Relaxed surfaces of CuInSe2 (P2/m)

Miller indices refer to the conventional cell with roughly a = 34.6 Å, b = 4.1 Å, c = 7.0 Å, beta = 73.8°. A slab's termination, or an adsorbate's site, needn't be the most stable one. Unless it was free, the lattice is the bulk crystal's, which may come from another functional.

A (001) slab (20 Cu, 20 In and 40 Se atoms), relaxed in r2SCAN+rVV10:
80
Lattice="4.0881 0 0 0 34.6436 0 0 0 27.0209" pbc="T T F"
Se 2.044 14.55 7.085
Se 2.044 7.54 7.602
Se 0 10.71 7.925
Se 2.044 0.501 8.011
In 0 13.339 8.114
Se 0 3.626 8.297
Se 2.044 28.102 8.403
In 0 6.214 8.52
Cu 2.044 16.219 8.716
Se 2.044 21.077 8.713
Se 0 31.231 8.699
Cu 2.044 9.658 8.802
In 0 33.819 8.927
Se 0 24.189 9.095
Cu 2.044 2.607 9.25
In 0 26.778 9.32
Se 0 17.158 9.429
In 0 19.776 9.646
Cu 2.044 30.206 9.645
Cu 2.044 23.132 10.021
Cu 2.044 7.5 10.26
In 0 10.894 10.593
Cu 2.044 0.451 10.689
Se 0 13.492 10.775
In 0 3.905 10.981
Cu 2.044 28.05 11.082
Se 0 6.488 11.211
In 0 31.506 11.383
Se 2.044 9.573 11.521
Cu 2.044 21.009 11.5
Se 0 34.091 11.62
Cu 2.044 14.113 11.803
In 0 24.462 11.773
Se 2.044 2.564 11.896
Se 0 27.047 12.014
In 0 17.344 12.082
Se 0 19.96 12.321
Se 2.044 30.162 12.291
Se 2.044 23.113 12.674
Se 2.044 16.116 13.103
Se 2.044 12.609 13.918
Se 2.044 5.612 14.347
Se 0 8.766 14.7
Se 2.044 33.207 14.73
In 0 11.382 14.939
Se 0 1.679 15.007
Se 2.044 26.161 15.125
In 0 4.264 15.248
Cu 2.044 14.612 15.218
Se 0 29.278 15.401
Cu 2.044 7.716 15.521
Se 2.044 19.152 15.5
In 0 31.864 15.638
Se 0 22.238 15.81
Cu 2.044 0.676 15.938
In 0 24.82 16.04
Se 0 15.233 16.246
Cu 2.044 28.274 16.332
In 0 17.831 16.428
Cu 2.044 21.226 16.761
Cu 2.044 5.593 17
In 0 8.949 17.375
Cu 2.044 33.163 17.375
Se 0 11.567 17.592
In 0 1.948 17.7
Cu 2.044 26.118 17.771
Se 0 4.537 17.926
In 0 29.55 18.094
Cu 2.044 19.067 18.219
Se 2.044 7.648 18.308
Cu 2.044 12.506 18.305
Se 0 32.138 18.322
In 0 22.511 18.501
Se 2.044 0.623 18.618
Se 0 25.099 18.724
In 0 15.386 18.907
Se 2.044 28.225 19.01
Se 0 18.015 19.096
Se 2.044 21.185 19.418
Se 2.044 14.176 19.936

A (100) slab (10 Cu, 10 In and 20 Se atoms), relaxed in r2SCAN+rVV10:
40
Lattice="4.0881 0 0 0 7.0216 0 0 0 46.1421" pbc="T T F"
Se 2.044 2.774 7.625
Se 0 6.378 8.031
Cu 2.044 0.512 8.126
In 0 3.814 8.806
In 0 6.741 10.619
Se 0 4.179 11.415
Se 2.044 0.957 11.657
Cu 2.044 5.283 12.221
Cu 2.044 0.209 13.973
Se 2.044 4.671 14.575
Se 0 1.411 14.677
In 0 5.904 15.642
In 0 1.878 17.223
Se 2.044 3.136 18.241
Se 0 6.377 18.199
Cu 2.044 0.54 18.905
Cu 2.044 2.527 20.599
Se 0 3.72 21.296
Se 2.044 6.975 21.268
In 0 1.208 22.298
In 0 4.214 23.844
Se 0 1.702 24.846
Se 2.044 5.469 24.874
Cu 2.044 2.895 25.544
Cu 2.044 4.882 27.237
Se 2.044 2.286 27.901
Se 0 6.067 27.944
In 0 3.544 28.919
In 0 6.54 30.5
Se 0 4.012 31.465
Se 2.044 0.751 31.567
Cu 2.044 5.213 32.169
Cu 2.044 0.14 33.921
Se 2.044 4.466 34.486
Se 0 1.244 34.727
In 0 5.703 35.523
In 0 1.609 37.336
Cu 2.044 4.91 38.016
Se 0 6.066 38.111
Se 2.044 2.648 38.517

A (411) slab (40 Cu, 40 In and 80 Se atoms), relaxed in r2SCAN+rVV10 with the first 70 atoms held:
160
Lattice="8.125 0 0 0.3888 34.5069 0 0 0 28.4116" pbc="T T F"
Se 0.81 8.457 11.545
In 7.108 30.193 11.569
Cu 1.48 33.561 11.558
Se 3.398 12.075 11.659
Se 0.589 1.41 11.909
Cu 2.821 14.376 11.949
Se 4.872 1.38 12.034
Se 3.144 5.08 12.018
In 2.997 23.176 12.045
Cu 5.491 26.547 12.034
Se 7.422 5.067 12.144
Se 4.993 28.903 12.387
Cu 6.923 7.416 12.495
In 1.253 10.867 12.482
In 7.055 16.076 12.525
Cu 1.386 19.527 12.513
Se 1.147 28.872 12.51
Se 7.55 32.578 12.498
Se 3.705 32.547 12.621
Se 0.886 21.876 12.863
Cu 2.818 0.396 12.974
In 5.311 3.767 12.962
Se 5.164 21.863 12.99
Se 3.436 25.563 12.973
Cu 5.488 12.567 13.058
Se 7.719 25.534 13.099
Se 4.911 14.868 13.349
Cu 7.217 27.889 13.449
In 1.589 31.257 13.439
Se 1.076 14.859 13.484
Se 7.499 18.486 13.463
Se 3.66 18.528 13.61
Cu 3.105 20.876 13.926
In 5.602 24.246 13.917
In 4.699 8.756 13.978
In 1.552 17.242 14.433
In 0.649 1.751 14.495
Cu 3.146 5.122 14.485
Se 2.591 7.469 14.802
Se 6.878 7.512 14.949
Se 5.176 11.139 14.928
In 5.051 29.248 14.973
Cu 7.549 32.616 14.962
Se 1.341 11.129 15.063
Se 6.657 0.464 15.313
Se 2.815 0.435 15.438
Se 1.087 4.135 15.422
Cu 0.764 13.431 15.353
In 0.94 22.231 15.449
Cu 3.434 25.602 15.438
Se 5.365 4.122 15.548
Se 2.936 27.957 15.791
Cu 4.866 6.47 15.899
In 7.321 9.922 15.886
In 4.998 15.131 15.929
Cu 7.454 18.582 15.917
Se 7.216 27.927 15.914
Se 5.493 31.632 15.902
Se 1.648 31.602 16.025
Se 6.955 20.93 16.267
In 3.254 2.821 16.366
Se 3.108 20.917 16.394
Se 1.379 24.617 16.377
Cu 1.149 33.957 16.378
Cu 3.431 11.622 16.462
Se 5.662 24.588 16.503
Se 2.854 13.923 16.753
In 7.657 30.311 16.843
Se 5.442 17.54 16.867
Cu 5.16 26.943 16.853
In 0.706 10.611 7.812
Se 6.611 9.375 7.937
Se 5.52 13.019 7.897
Se 3.014 9.54 8.011
Se 1.198 13.076 8.078
Cu 7.622 7.296 8.211
In 4.834 3.596 8.369
Se 1.453 6.031 8.355
Se 2.591 2.391 8.456
Se 7.114 2.434 8.489
Se 5.378 6.061 8.637
Cu 3.527 0.276 8.708
In 1.116 31.105 8.84
Se 5.864 33.502 8.827
Se 7.004 29.892 8.941
In 3.458 11.985 9.015
Cu 4.705 14.811 9.011
Se 3.39 29.93 8.959
Se 1.669 33.572 9.119
Cu 7.933 27.771 9.192
In 5.164 24.104 9.317
Se 1.764 26.496 9.299
Cu 1.689 8.145 9.375
Se 2.921 22.906 9.406
In 7.705 4.782 9.534
Cu 7.354 13.331 9.463
Se 7.427 22.918 9.45
Cu 3.93 20.833 9.625
Se 5.698 26.571 9.595
In 0.798 17.25 9.76
Se 5.798 19.449 9.789
Cu 5.749 1.094 9.865
Se 6.908 15.685 9.92
In 3.985 32.267 10.016
Se 1.676 19.614 10.066
Se 3.073 15.934 10.167
Cu 2.03 28.592 10.343
In 8.021 25.261 10.502
In 6.726 9.64 10.561
Cu 6.101 21.55 10.846
In 3.904 18.278 11.019
In 2.704 2.675 11.082
Cu 5.216 6.044 11.081
Se 4.619 8.38 11.414
Se 7.209 12.034 11.491
Se 7.167 13.963 16.92
Se 1.632 17.618 16.997
Cu 1.035 19.954 17.331
In 3.548 23.323 17.329
In 2.347 7.72 17.392
Cu 0.151 4.447 17.566
In 6.356 0.737 17.91
In 7.65 16.358 17.85
Cu 4.611 31.912 18.068
Se 3.178 10.064 18.245
Se 4.576 6.384 18.345
In 2.655 28.238 18.396
Se 7.469 10.313 18.491
Cu 0.503 24.904 18.546
Se 0.453 6.549 18.623
In 5.454 8.747 18.651
Cu 2.321 5.165 18.787
Se 0.943 33.934 18.816
Cu 7.022 12.666 18.949
In 6.671 21.216 18.878
Se 3.33 3.092 19.006
Se 6.95 3.08 18.961
Cu 4.563 17.853 19.036
In 1.087 1.894 19.095
Se 4.876 34.008 19.112
Cu 6.833 32.734 19.22
Se 4.972 26.932 19.293
Cu 1.547 11.186 19.401
In 2.794 14.013 19.397
Se 3.251 30.574 19.453
Se 7.761 30.613 19.47
Se 0.776 27.002 19.584
In 5.524 29.4 19.572
Cu 2.725 25.721 19.704
Se 0.874 19.936 19.774
Se 7.263 23.564 19.923
In 1.418 22.402 20.042
Se 3.661 23.607 19.955
Se 4.799 19.967 20.056
Cu 6.755 18.701 20.2
Se 5.054 12.922 20.333
Se 3.238 16.458 20.4
Se 0.732 12.979 20.514
Se 7.766 16.622 20.474
In 5.546 15.387 20.6

A (510) slab (40 Cu, 40 In and 80 Se atoms), relaxed in r2SCAN+rVV10 with the first 80 atoms held:
160
Lattice="7.0216 0 0 2.7113 39.0289 0 0 0 26.6746" pbc="T T F"
Se 3.376 1.989 10.653
Se 5.697 9.828 10.673
Se 6.005 17.665 10.692
Se 8.356 25.442 10.675
Se 3.708 33.228 10.662
Se 5.137 6.111 10.787
Se 7.502 13.893 10.773
Se 7.806 21.776 10.82
Se 3.101 29.551 10.801
Se 5.477 37.34 10.791
Cu 2.57 6.69 11.143
In 0.87 2.855 11.185
In 3.176 10.627 11.164
Cu 2.898 14.616 11.217
In 3.522 18.446 11.172
Cu 5.174 22.346 11.171
In 5.848 26.305 11.205
Cu 7.544 30.14 11.163
In 8.225 34.097 11.197
Cu 2.903 37.93 11.153
Cu 2.189 0.325 12.029
In 3.885 4.16 11.987
Cu 4.559 8.119 12.022
In 6.21 12.019 12.02
Cu 6.834 15.848 11.975
In 6.557 19.837 12.028
Cu 7.163 23.775 12.049
In 8.863 27.61 12.007
Cu 2.519 31.564 12.039
In 4.219 35.396 11.995
Se 6.632 0.914 12.391
Se 1.927 8.688 12.372
Se 2.231 16.572 12.419
Se 4.596 24.354 12.405
Se 6.967 32.154 12.401
Se 1.377 5.022 12.517
Se 3.728 12.8 12.5
Se 4.035 20.637 12.519
Se 6.356 28.476 12.539
Se 8.736 36.266 12.53
Se 3.708 31.087 14.145
Se 6.088 38.877 14.135
Se 5.697 7.687 14.155
Se 6.005 15.524 14.175
Se 8.356 23.301 14.157
Se 5.137 3.97 14.27
Se 7.502 11.752 14.255
Se 7.806 19.635 14.303
Se 3.101 27.41 14.284
Se 5.477 35.199 14.273
Cu 2.57 4.549 14.626
In 3.176 8.486 14.647
Cu 7.544 27.999 14.646
Cu 2.903 35.789 14.636
In 0.87 0.714 14.667
Cu 2.898 12.475 14.7
In 3.522 16.305 14.655
Cu 5.174 20.205 14.653
In 5.848 24.164 14.688
In 8.225 31.956 14.679
In 3.885 2.018 15.469
Cu 4.559 5.978 15.504
In 6.21 9.878 15.503
Cu 6.834 13.707 15.457
In 6.557 17.696 15.51
Cu 7.163 21.634 15.532
In 1.841 25.469 15.49
Cu 2.519 29.423 15.521
In 4.219 33.255 15.478
Cu 4.9 37.213 15.511
Se 1.927 6.547 15.854
Se 2.231 14.431 15.902
Se 4.596 22.213 15.887
Se 6.967 30.013 15.884
Se 9.344 37.802 15.874
Se 1.377 2.881 16
Se 3.728 10.659 15.982
Se 4.035 18.496 16.002
Se 6.356 26.335 16.022
Se 8.736 34.125 16.013
Se 2.604 0.536 6.92
Se 4.93 8.353 6.923
Se 7.662 24.004 6.929
Se 2.938 31.785 6.927
Se 3.456 4.282 7.011
Se 7.286 16.122 6.968
Se 8.441 27.745 7.025
Se 3.778 35.523 7.018
Se 5.702 12.13 7.076
Se 6.238 19.881 7.107
Cu 0.678 1.196 8.082
Cu 2.985 8.954 8.091
In 3.445 12.588 8.139
Cu 5.723 24.644 8.091
Cu 8.035 32.445 8.092
In 1.255 4.812 8.182
Cu 2.169 16.553 8.227
In 4.04 20.449 8.232
In 6.243 28.285 8.204
In 8.605 36.075 8.197
Cu 3.084 2.348 8.334
Cu 3.416 33.594 8.346
In 4.151 6.425 8.381
Cu 5.371 10.154 8.354
Cu 6.735 17.916 8.415
In 6.884 22.091 8.395
Cu 8.104 25.815 8.356
In 2.121 29.882 8.393
In 4.49 37.661 8.384
In 6.342 14.325 8.454
Se 6.556 3.068 8.904
Se 1.794 10.809 8.899
Se 2.219 18.8 8.944
Se 4.547 26.504 8.905
Se 6.893 34.316 8.915
Se 1.451 7.206 9.027
Se 3.742 14.986 9.024
Se 4.182 22.873 9.004
Se 6.472 30.683 9.035
Se 8.846 38.472 9.027
Se 8.282 21.117 17.648
Se 3.599 28.881 17.648
Se 5.972 36.669 17.64
Se 5.551 5.451 17.67
Se 7.514 9.523 17.731
Se 5.991 13.338 17.651
Se 5.186 1.82 17.769
Se 7.939 17.514 17.775
Se 3.177 25.256 17.77
Se 5.551 33.037 17.759
In 3.391 13.999 18.22
Cu 1.629 2.509 18.318
In 2.849 6.233 18.28
Cu 2.998 10.408 18.26
Cu 4.362 18.169 18.321
In 5.582 21.899 18.294
Cu 6.648 25.976 18.34
In 7.954 29.692 18.291
Cu 9.028 33.759 18.328
In 3.302 37.471 18.281
In 5.693 7.874 18.443
Cu 7.564 11.771 18.448
In 3.49 0.039 18.471
In 6.288 15.736 18.536
In 8.477 23.511 18.493
In 3.839 31.278 18.478
Cu 4.01 3.68 18.584
Cu 6.748 19.37 18.583
Cu 2.033 27.127 18.592
Cu 4.409 34.908 18.583
Se 1.292 0.579 19.65
Se 3.495 8.442 19.567
Se 4.031 16.194 19.598
Se 2.071 4.319 19.746
Se 2.447 12.202 19.707
Se 6.277 24.042 19.664
Se 8.666 31.829 19.656
Se 2.484 35.568 19.747
Se 4.803 19.971 19.751
Se 7.129 27.788 19.755
